Relaxed structures from a DFT study of Cu on Ag's site at the top of the slip by 1/6[11-2] on (111) in Ag (Fm-3m)

They can include metastable forms and reference structures, such as a clean host or a free molecule. Learned potentials proposed many of the starting structures, and made any amorphous part.

A guest at one site (Ag107Cu), relaxed in r2SCAN with the slip held:
108
Lattice="8.7081 -5.0276 0 0 10.0552 0 0.7547 0.4357 21.4072" pbc="T T T"
Ag 5.803 -1.675 1.147
Ag 7.256 0.838 1.146
Ag 1.451 5.863 1.147
Ag 4.354 5.865 1.146
Ag 8.708 -1.677 1.15
Ag 1.452 0.839 1.152
Ag 4.354 0.839 1.152
Ag 2.904 3.351 1.152
Ag 5.808 3.353 1.151
Ag 8.709 3.352 1.15
Ag 7.258 5.866 1.15
Ag 2.902 8.379 1.15
Ag 8.709 -3.352 3.528
Ag 4.348 -0.834 3.529
Ag 7.251 -0.836 3.518
Ag 2.904 1.677 3.531
Ag 5.808 1.679 3.524
Ag 8.706 1.674 3.517
Ag 1.451 4.183 3.529
Ag 4.358 4.191 3.524
Ag 7.264 4.194 3.532
Ag 2.901 6.698 3.518
Ag 5.803 6.703 3.517
Ag 1.452 9.219 3.528
Ag 7.246 -2.51 5.882
Ag 2.883 0.012 5.919
Ag 5.794 0.007 5.899
Ag 8.703 -0.005 5.888
Ag 1.452 2.49 5.919
Ag 4.363 2.519 5.899
Ag 7.267 2.522 5.902
Ag 2.904 5.014 5.899
Ag 5.818 5.032 5.902
Ag 8.73 5.04 5.925
Ag 1.449 7.531 5.882
Ag 4.348 7.54 5.888
Ag 8.715 -1.696 8.233
Cu 1.454 0.839 8.208
Ag 2.889 8.396 8.233
Ag 5.802 -1.676 8.257
Ag 4.292 0.832 8.272
Ag 7.251 0.847 8.259
Ag 2.867 3.301 8.272
Ag 5.809 3.354 8.269
Ag 8.749 3.401 8.27
Ag 1.449 5.863 8.257
Ag 4.359 5.855 8.259
Ag 7.32 5.877 8.27
Ag 2.188 -0.369 10.6
Ag 0.775 2.079 10.6
Ag 6.559 -2.919 10.692
Ag 5.11 -0.402 10.692
Ag 8.02 -0.415 10.679
Ag 3.672 2.12 10.71
Ag 6.563 2.106 10.703
Ag 2.207 4.627 10.692
Ag 5.105 4.63 10.703
Ag 7.997 4.617 10.709
Ag 0.752 7.14 10.692
Ag 3.65 7.153 10.679
Ag 8.023 -2.086 13.041
Ag 0.761 0.44 13.037
Ag 3.652 0.43 13.048
Ag 2.198 2.948 13.048
Ag 2.205 7.991 13.041
Ag 5.11 -2.081 13.061
Ag 6.563 0.428 13.063
Ag 5.108 2.949 13.075
Ag 8.011 2.949 13.073
Ag 0.753 5.466 13.061
Ag 3.652 5.469 13.063
Ag 6.559 5.464 13.073
Ag 8.016 -3.754 15.429
Ag 3.657 -1.24 15.428
Ag 6.564 -1.245 15.43
Ag 2.207 1.274 15.426
Ag 5.108 1.27 15.433
Ag 8.01 1.273 15.437
Ag 0.754 3.788 15.428
Ag 3.653 3.789 15.433
Ag 6.559 3.787 15.442
Ag 2.204 6.307 15.43
Ag 5.108 6.301 15.437
Ag 0.757 8.819 15.429
Ag 6.562 -2.917 17.807
Ag 2.207 -0.401 17.805
Ag 5.109 -0.404 17.805
Ag 8.011 -0.403 17.807
Ag 0.756 2.112 17.805
Ag 3.657 2.111 17.806
Ag 6.559 2.11 17.81
Ag 2.205 4.626 17.805
Ag 5.107 4.625 17.81
Ag 8.013 4.626 17.808
Ag 0.755 7.141 17.807
Ag 3.656 7.14 17.807
Ag 5.108 -2.078 20.181
Ag 8.012 -2.078 20.182
Ag 0.756 0.436 20.182
Ag 3.658 0.436 20.182
Ag 6.559 0.435 20.181
Ag 5.109 2.95 20.184
Ag 2.206 2.95 20.182
Ag 8.012 2.95 20.182
Ag 0.754 5.463 20.181
Ag 3.657 5.463 20.181
Ag 6.561 5.463 20.182
Ag 2.206 7.978 20.182

A guest at one site (Ag107Cu), relaxed in r2SCAN with the slip held:
108
Lattice="8.7081 -5.0276 0 0 10.0552 0 0.7547 0.4357 21.4072" pbc="T T T"
Ag 5.805 -1.679 1.149
Ag 8.706 -1.674 1.148
Ag 8.711 3.354 1.149
Ag 1.448 5.867 1.149
Ag 7.26 5.867 1.149
Ag 2.903 8.376 1.148
Ag 1.459 0.842 1.158
Ag 4.354 0.839 1.159
Ag 7.25 0.842 1.158
Ag 2.904 3.351 1.159
Ag 5.804 3.351 1.159
Ag 4.354 5.857 1.158
Ag 8.716 -3.347 3.523
Ag 4.354 -0.845 3.516
Ag 7.249 -0.834 3.523
Ag 8.7 1.681 3.523
Ag 1.445 4.193 3.516
Ag 7.263 4.193 3.517
Ag 2.902 6.694 3.523
Ag 5.806 6.694 3.523
Ag 1.459 9.222 3.523
Ag 2.926 1.689 3.557
Ag 5.782 1.69 3.557
Ag 4.354 4.163 3.557
Ag 7.257 -2.514 5.885
Ag 2.924 0.037 5.885
Ag 5.784 0.036 5.884
Ag 8.708 0 5.884
Ag 1.494 2.514 5.885
Cu 4.354 2.514 5.883
Ag 7.214 2.514 5.885
Ag 2.924 4.991 5.884
Ag 5.784 4.991 5.885
Ag 8.708 5.028 5.886
Ag 1.451 7.542 5.885
Ag 4.354 7.541 5.884
Ag 5.807 -1.668 8.245
Ag 8.718 -1.68 8.249
Ag 4.356 0.865 8.212
Ag 2.927 3.34 8.212
Ag 5.779 3.336 8.213
Ag 8.698 3.347 8.249
Ag 1.459 5.863 8.245
Ag 7.248 5.859 8.249
Ag 2.904 8.39 8.249
Ag 1.446 0.835 8.257
Ag 7.263 0.834 8.253
Ag 4.354 5.873 8.253
Ag 6.558 -2.913 10.687
Ag 2.204 -0.403 10.694
Ag 5.105 -0.394 10.676
Ag 8.012 -0.403 10.69
Ag 0.753 2.111 10.694
Ag 3.656 2.111 10.677
Ag 6.559 2.117 10.679
Ag 2.211 4.618 10.676
Ag 5.113 4.622 10.679
Ag 8.013 4.626 10.691
Ag 0.756 7.136 10.687
Ag 3.657 7.14 10.69
Ag 5.108 -2.075 13.06
Ag 8.011 -2.078 13.064
Ag 0.754 0.435 13.066
Ag 3.658 0.437 13.06
Ag 6.559 0.437 13.058
Ag 2.207 2.949 13.06
Ag 5.109 2.949 13.058
Ag 8.011 2.948 13.061
Ag 0.757 5.462 13.06
Ag 3.658 5.462 13.058
Ag 6.559 5.464 13.061
Ag 2.206 7.976 13.064
Ag 8.011 -3.754 15.437
Ag 3.658 -1.24 15.436
Ag 6.56 -1.24 15.435
Ag 2.207 1.274 15.436
Ag 5.109 1.274 15.435
Ag 8.011 1.273 15.434
Ag 0.755 3.787 15.436
Ag 3.658 3.788 15.435
Ag 6.56 3.787 15.435
Ag 2.206 6.301 15.435
Ag 5.108 6.301 15.434
Ag 0.754 8.814 15.437
Ag 6.56 -2.917 17.81
Ag 2.207 -0.402 17.811
Ag 5.109 -0.402 17.811
Ag 8.011 -0.402 17.81
Ag 0.755 2.112 17.811
Ag 3.658 2.112 17.812
Ag 6.56 2.112 17.811
Ag 2.206 4.625 17.811
Ag 5.109 4.625 17.811
Ag 8.011 4.625 17.812
Ag 0.754 7.139 17.81
Ag 3.657 7.139 17.81
Ag 5.109 -2.081 20.185
Ag 8.011 -2.078 20.183
Ag 0.757 0.437 20.185
Ag 3.658 0.436 20.187
Ag 6.559 0.436 20.187
Ag 5.109 2.95 20.188
Ag 2.207 2.95 20.187
Ag 8.011 2.95 20.187
Ag 0.752 5.465 20.185
Ag 3.657 5.462 20.187
Ag 6.56 5.462 20.187
Ag 2.206 7.977 20.183

A guest at one site (Ag107Cu), relaxed in r2SCAN with the slip held:
108
Lattice="8.7081 -5.0276 0 0 10.0552 0 0.7547 0.4357 21.4072" pbc="T T T"
Ag 8.703 -1.673 1.146
Ag 5.81 3.355 1.147
Ag 2.903 8.374 1.146
Ag 5.798 -1.672 1.152
Ag 7.249 0.842 1.152
Ag 1.475 0.852 1.186
Ag 4.33 0.852 1.186
Ag 2.903 3.324 1.186
Ag 8.716 3.356 1.152
Ag 1.451 5.857 1.152
Ag 4.354 5.857 1.152
Ag 7.264 5.87 1.152
Ag 8.751 -3.352 3.514
Ag 4.333 -0.801 3.514
Ag 7.257 -0.838 3.514
Cu 2.903 1.676 3.514
Ag 5.762 1.676 3.514
Ag 8.708 1.676 3.514
Ag 1.473 4.152 3.514
Ag 4.333 4.152 3.514
Ag 7.257 4.19 3.514
Ag 2.903 6.704 3.514
Ag 5.805 6.703 3.514
Ag 1.473 9.255 3.514
Ag 2.903 0.027 5.841
Ag 1.475 2.5 5.841
Ag 4.33 2.5 5.842
Ag 7.264 -2.518 5.876
Ag 5.81 -0.003 5.881
Ag 8.716 -0.004 5.876
Ag 7.249 2.51 5.876
Ag 2.903 5.033 5.881
Ag 5.798 5.023 5.876
Ag 8.703 5.025 5.882
Ag 1.451 7.55 5.876
Ag 4.354 7.55 5.876
Ag 5.808 -1.677 8.25
Ag 8.715 -1.679 8.241
Ag 1.453 0.839 8.24
Ag 4.352 0.838 8.24
Ag 7.259 0.836 8.25
Ag 5.798 3.347 8.241
Ag 2.902 3.35 8.24
Ag 1.452 5.869 8.25
Ag 4.354 5.868 8.25
Ag 2.903 8.387 8.241
Ag 8.705 3.351 8.25
Ag 7.255 5.863 8.25
Ag 6.56 -2.916 10.691
Ag 2.205 -0.402 10.687
Ag 5.108 -0.401 10.688
Ag 8.013 -0.404 10.689
Ag 0.755 2.111 10.687
Ag 3.657 2.112 10.687
Ag 6.56 2.112 10.689
Ag 2.207 4.624 10.688
Ag 5.109 4.625 10.689
Ag 8.011 4.625 10.692
Ag 0.755 7.139 10.691
Ag 3.657 7.141 10.689
Ag 5.109 -2.078 13.065
Ag 8.012 -2.078 13.065
Ag 0.755 0.436 13.065
Ag 3.657 0.436 13.064
Ag 6.56 0.436 13.064
Ag 2.206 2.949 13.064
Ag 5.109 2.949 13.065
Ag 8.011 2.949 13.065
Ag 0.755 5.463 13.065
Ag 3.657 5.463 13.064
Ag 6.56 5.463 13.065
Ag 2.206 7.978 13.065
Ag 8.012 -3.754 15.44
Ag 3.657 -1.24 15.44
Ag 6.56 -1.24 15.439
Ag 2.206 1.274 15.44
Ag 5.109 1.274 15.44
Ag 8.011 1.274 15.439
Ag 0.755 3.788 15.44
Ag 3.657 3.787 15.44
Ag 6.56 3.787 15.44
Ag 2.206 6.301 15.439
Ag 5.109 6.301 15.439
Ag 0.755 8.815 15.44
Ag 6.56 -2.916 17.813
Ag 2.207 -0.402 17.816
Ag 5.108 -0.402 17.816
Ag 8.009 -0.401 17.815
Ag 0.755 2.112 17.816
Ag 3.657 2.112 17.817
Ag 6.559 2.112 17.816
Ag 2.206 4.625 17.816
Ag 5.109 4.625 17.816
Ag 8.013 4.627 17.815
Ag 0.755 7.139 17.813
Ag 3.657 7.137 17.815
Ag 5.108 -2.081 20.186
Ag 8.009 -2.076 20.186
Ag 0.761 0.44 20.195
Ag 3.657 0.437 20.196
Ag 6.553 0.44 20.195
Ag 2.208 2.949 20.196
Ag 5.107 2.949 20.196
Ag 8.014 2.952 20.186
Ag 0.752 5.464 20.186
Ag 3.657 5.456 20.195
Ag 6.563 5.464 20.186
Ag 2.207 7.974 20.186

A guest at one site (Ag107Cu), relaxed in r2SCAN with the slip held:
108
Lattice="8.7081 -5.0276 0 0 10.0552 0 0.7547 0.4357 21.4072" pbc="T T T"
Ag 5.805 -1.676 1.143
Ag 8.73 -1.713 1.143
Cu 1.451 0.838 1.143
Ag 4.311 0.838 1.143
Ag 7.257 0.838 1.143
Ag 2.881 3.314 1.143
Ag 5.805 3.352 1.143
Ag 8.73 3.389 1.143
Ag 1.451 5.866 1.143
Ag 4.354 5.865 1.143
Ag 7.3 5.865 1.143
Ag 2.881 8.417 1.143
Ag 8.732 -3.365 3.471
Ag 4.359 -0.841 3.511
Ag 7.264 -0.842 3.505
Ag 2.879 1.662 3.471
Ag 5.798 1.672 3.505
Ag 8.708 1.685 3.505
Ag 1.451 4.195 3.511
Ag 4.347 4.185 3.505
Ag 7.252 4.187 3.511
Ag 2.903 6.712 3.505
Ag 5.813 6.699 3.505
Ag 1.451 9.245 3.471
Ag 7.264 -2.518 5.869
Ag 2.901 0.001 5.869
Ag 5.807 -0.002 5.879
Ag 8.709 0.003 5.878
Ag 1.451 2.512 5.869
Ag 4.347 2.51 5.87
Ag 7.254 2.513 5.878
Ag 2.902 5.03 5.879
Ag 5.803 5.026 5.878
Ag 8.71 5.028 5.869
Ag 1.451 7.549 5.869
Ag 4.357 7.541 5.878
Ag 8.709 -1.676 8.249
Ag 1.451 0.838 8.248
Ag 4.353 0.837 8.249
Ag 2.902 3.351 8.249
Ag 8.708 3.353 8.248
Ag 7.257 5.865 8.248
Ag 2.903 8.38 8.249
Ag 5.807 -1.677 8.25
Ag 7.257 0.838 8.252
Ag 5.803 3.35 8.251
Ag 1.451 5.868 8.25
Ag 4.354 5.865 8.252
Ag 6.56 -2.916 10.693
Ag 2.206 -0.402 10.693
Ag 5.109 -0.402 10.693
Ag 8.012 -0.403 10.694
Ag 0.755 2.112 10.693
Ag 3.657 2.112 10.693
Ag 6.56 2.112 10.694
Ag 2.206 4.625 10.693
Ag 5.109 4.625 10.694
Ag 8.011 4.625 10.693
Ag 0.755 7.14 10.693
Ag 3.657 7.14 10.694
Ag 5.108 -2.078 13.069
Ag 8.011 -2.078 13.07
Ag 0.755 0.436 13.07
Ag 3.657 0.436 13.07
Ag 6.56 0.436 13.069
Ag 2.206 2.95 13.07
Ag 5.109 2.95 13.07
Ag 8.012 2.95 13.069
Ag 0.755 5.463 13.069
Ag 3.657 5.463 13.069
Ag 6.561 5.464 13.069
Ag 2.206 7.977 13.07
Ag 8.012 -3.753 15.445
Ag 3.657 -1.24 15.445
Ag 6.558 -1.239 15.443
Ag 2.206 1.274 15.446
Ag 5.108 1.274 15.445
Ag 8.011 1.274 15.442
Ag 0.754 3.787 15.445
Ag 3.658 3.787 15.445
Ag 6.562 3.789 15.443
Ag 2.206 6.299 15.443
Ag 5.109 6.301 15.442
Ag 0.756 8.815 15.445
Ag 6.558 -2.914 17.815
Ag 2.206 -0.401 17.825
Ag 5.102 -0.398 17.824
Ag 8.009 -0.401 17.815
Ag 0.756 2.111 17.825
Ag 3.656 2.111 17.825
Ag 6.562 2.114 17.815
Ag 2.206 4.618 17.824
Ag 5.112 4.626 17.815
Ag 8.018 4.629 17.824
Ag 0.755 7.137 17.815
Ag 3.657 7.136 17.815
Ag 5.101 -2.074 20.189
Ag 8.007 -2.075 20.183
Ag 0.778 0.449 20.223
Ag 3.634 0.449 20.223
Ag 6.553 0.44 20.189
Ag 2.206 2.922 20.223
Ag 5.114 2.952 20.183
Ag 8.019 2.954 20.189
Ag 0.755 5.455 20.189
Ag 3.657 5.455 20.189
Ag 6.568 5.468 20.189
Ag 2.206 7.971 20.183

A guest at one site (Ag107Cu), relaxed in r2SCAN with the slip held:
108
Lattice="8.7081 -5.0276 0 0 10.0552 0 0.7547 0.4357 21.4072" pbc="T T T"
Ag 5.813 -1.68 1.134
Ag 8.708 -1.67 1.14
Ag 1.428 0.824 1.1
Ag 4.347 0.834 1.134
Ag 7.257 0.847 1.134
Ag 2.895 3.347 1.134
Ag 5.8 3.349 1.14
Ag 8.708 3.379 1.1
Ag 1.451 5.874 1.134
Ag 4.362 5.861 1.134
Ag 7.28 5.852 1.1
Ag 2.908 8.377 1.14
Ag 8.708 -3.353 3.498
Ag 4.356 -0.84 3.508
Ag 7.257 -0.835 3.508
Ag 2.896 1.672 3.499
Ag 5.803 1.675 3.508
Ag 8.708 1.684 3.499
Ag 1.451 4.192 3.508
Ag 4.352 4.188 3.508
Ag 7.258 4.191 3.498
Ag 2.906 6.703 3.508
Ag 5.812 6.7 3.499
Ag 1.45 9.218 3.498
Ag 7.258 -2.514 5.877
Ag 2.902 -0.001 5.877
Ag 5.805 0 5.881
Ag 8.708 0.002 5.879
Ag 1.45 2.514 5.877
Ag 4.352 2.513 5.879
Ag 7.257 2.515 5.877
Ag 2.903 5.028 5.881
Ag 5.806 5.027 5.877
Ag 8.708 5.028 5.876
Ag 1.452 7.542 5.877
Ag 4.356 7.54 5.879
Ag 5.806 -1.676 8.254
Ag 8.708 -1.676 8.254
Ag 1.451 0.838 8.254
Ag 4.353 0.838 8.254
Ag 7.257 0.838 8.254
Ag 2.902 3.351 8.254
Ag 5.805 3.352 8.253
Ag 8.708 3.352 8.253
Ag 1.451 5.866 8.254
Ag 4.354 5.865 8.254
Ag 7.257 5.866 8.253
Ag 2.903 8.379 8.254
Ag 6.56 -2.916 10.698
Ag 2.206 -0.402 10.698
Ag 5.108 -0.402 10.698
Ag 8.011 -0.403 10.698
Ag 0.755 2.112 10.698
Ag 3.658 2.112 10.698
Ag 6.561 2.112 10.698
Ag 2.206 4.625 10.698
Ag 5.109 4.626 10.698
Ag 8.011 4.625 10.698
Ag 0.755 7.139 10.698
Ag 3.657 7.139 10.698
Ag 5.107 -2.077 13.073
Ag 8.011 -2.079 13.075
Ag 0.755 0.436 13.075
Ag 3.657 0.436 13.075
Ag 6.56 0.436 13.071
Ag 2.206 2.949 13.075
Ag 8.012 2.95 13.075
Ag 5.111 2.951 13.073
Ag 0.755 5.461 13.073
Ag 3.657 5.463 13.071
Ag 6.561 5.464 13.075
Ag 2.205 7.977 13.075
Ag 6.557 -1.239 15.444
Ag 5.111 1.276 15.444
Ag 8.012 1.271 15.444
Ag 3.66 3.788 15.444
Ag 2.205 6.298 15.444
Ag 5.107 6.303 15.444
Ag 8.013 -3.755 15.454
Ag 3.651 -1.236 15.453
Ag 2.205 1.273 15.454
Ag 0.755 3.78 15.453
Ag 6.567 3.791 15.453
Ag 0.755 8.817 15.454
Ag 6.555 -2.913 17.812
Ag 5.101 -0.398 17.818
Ag 8.011 -0.411 17.818
Ag 3.662 2.114 17.812
Ag 6.568 2.116 17.818
Ag 2.206 4.617 17.818
Ag 5.116 4.63 17.818
Ag 0.755 7.134 17.812
Ag 3.65 7.143 17.818
Ag 2.182 -0.388 17.852
Ag 0.755 2.084 17.852
Ag 8.035 4.639 17.852
Ag 5.109 -2.078 20.18
Ag 8.033 -2.115 20.18
Cu 0.755 0.436 20.18
Ag 3.614 0.436 20.179
Ag 6.56 0.436 20.18
Ag 2.185 2.912 20.179
Ag 5.109 2.95 20.18
Ag 8.033 2.987 20.18
Ag 0.755 5.463 20.18
Ag 3.657 5.463 20.18
Ag 6.603 5.463 20.18
Ag 2.184 8.014 20.18
